Relaxed structures from a DFT study of the gas-phase reaction Hf(CH3)2Cp2 + Si(OH)2(OSiH3)2 → Hf(OSi(OH)(OSiH3)2)(CH3)Cp2 + CH4; second reactant: a molecular model of a geminal silanol, surface modeled: silica

They can include metastable forms and fragments. Learned potentials proposed many of the starting structures.

A free molecule (11 C, 20 H, 1 Hf, 4 O and 3 Si atoms, singlet), relaxed in ωB97X-D3(BJ):
39
pbc="F F F"
Hf 0.887 -0.549 -0.126
C -0.026 -1.295 1.8
H 0.532 -2.109 2.293
H -1.046 -1.675 1.613
H -0.109 -0.47 2.529
C 2.066 1.13 1.344
H 1.461 1.641 2.093
C 2.748 -0.104 1.522
H 2.778 -0.691 2.439
C 3.366 -0.441 0.296
H 3.974 -1.325 0.106
C 3.058 0.581 -0.646
H 3.395 0.625 -1.681
C 2.274 1.559 0.015
H 1.847 2.451 -0.441
C -0.577 -2.129 -1.422
H -1.654 -2.021 -1.295
C 0.219 -1.447 -2.375
H -0.15 -0.72 -3.099
C 1.568 -1.826 -2.17
H 2.424 -1.48 -2.747
C 1.604 -2.754 -1.093
H 2.492 -3.247 -0.697
C 0.278 -2.944 -0.638
H -0.031 -3.592 0.181
O -0.503 0.829 -0.501
Si -2.05 1.052 -0.825
O -2.302 0.787 -2.422
H -3.211 0.84 -2.731
O -2.454 2.585 -0.407
Si -1.472 3.752 0.206
H -0.878 3.321 1.498
H -2.297 4.965 0.427
H -0.373 4.074 -0.741
O -3.029 0.052 0.019
Si -3.574 0.131 1.568
H -4.907 0.785 1.599
H -2.633 0.91 2.414
H -3.698 -1.25 2.095

The reactants' complex (12 C, 24 H, 1 Hf, 4 O and 3 Si atoms, singlet), relaxed in ωB97X-D3(BJ):
44
pbc="F F F"
Hf -1.412 0.547 -0.797
C -2.128 -1.424 0.083
H -2.003 -1.681 1.148
H -1.99 -2.345 -0.508
H -3.207 -1.173 -0.008
C -3.44 1.212 -1.551
H -3.41 2.157 -2.124
H -3.877 0.449 -2.22
H -4.151 1.365 -0.72
C 0.747 0.443 -2.06
H 1.656 0.761 -1.551
C -0.129 1.277 -2.807
H -0.005 2.345 -2.985
C -1.179 0.467 -3.308
H -2.014 0.809 -3.917
C -0.972 -0.852 -2.845
H -1.624 -1.705 -3.029
C 0.225 -0.87 -2.08
H 0.653 -1.737 -1.579
C -0.359 2.591 0.168
H 0.216 3.238 -0.494
C -1.739 2.708 0.454
H -2.422 3.443 0.032
C -2.087 1.674 1.36
H -3.084 1.476 1.752
C -0.917 0.933 1.652
H -0.848 0.076 2.318
C 0.152 1.485 0.905
H 1.183 1.133 0.903
O 3.011 -3.088 1.845
H 2.672 -3.941 2.13
Si 1.923 -1.923 1.489
O 0.649 -2.628 0.776
H -0.174 -2.134 0.643
O 1.429 -1.097 2.798
Si 2.042 0.004 3.853
H 2.828 1.033 3.125
H 2.92 -0.677 4.838
H 0.904 0.643 4.556
O 2.71 -0.875 0.521
Si 4.022 -1.014 -0.465
H 4.134 0.258 -1.22
H 3.84 -2.14 -1.415
H 5.254 -1.223 0.335
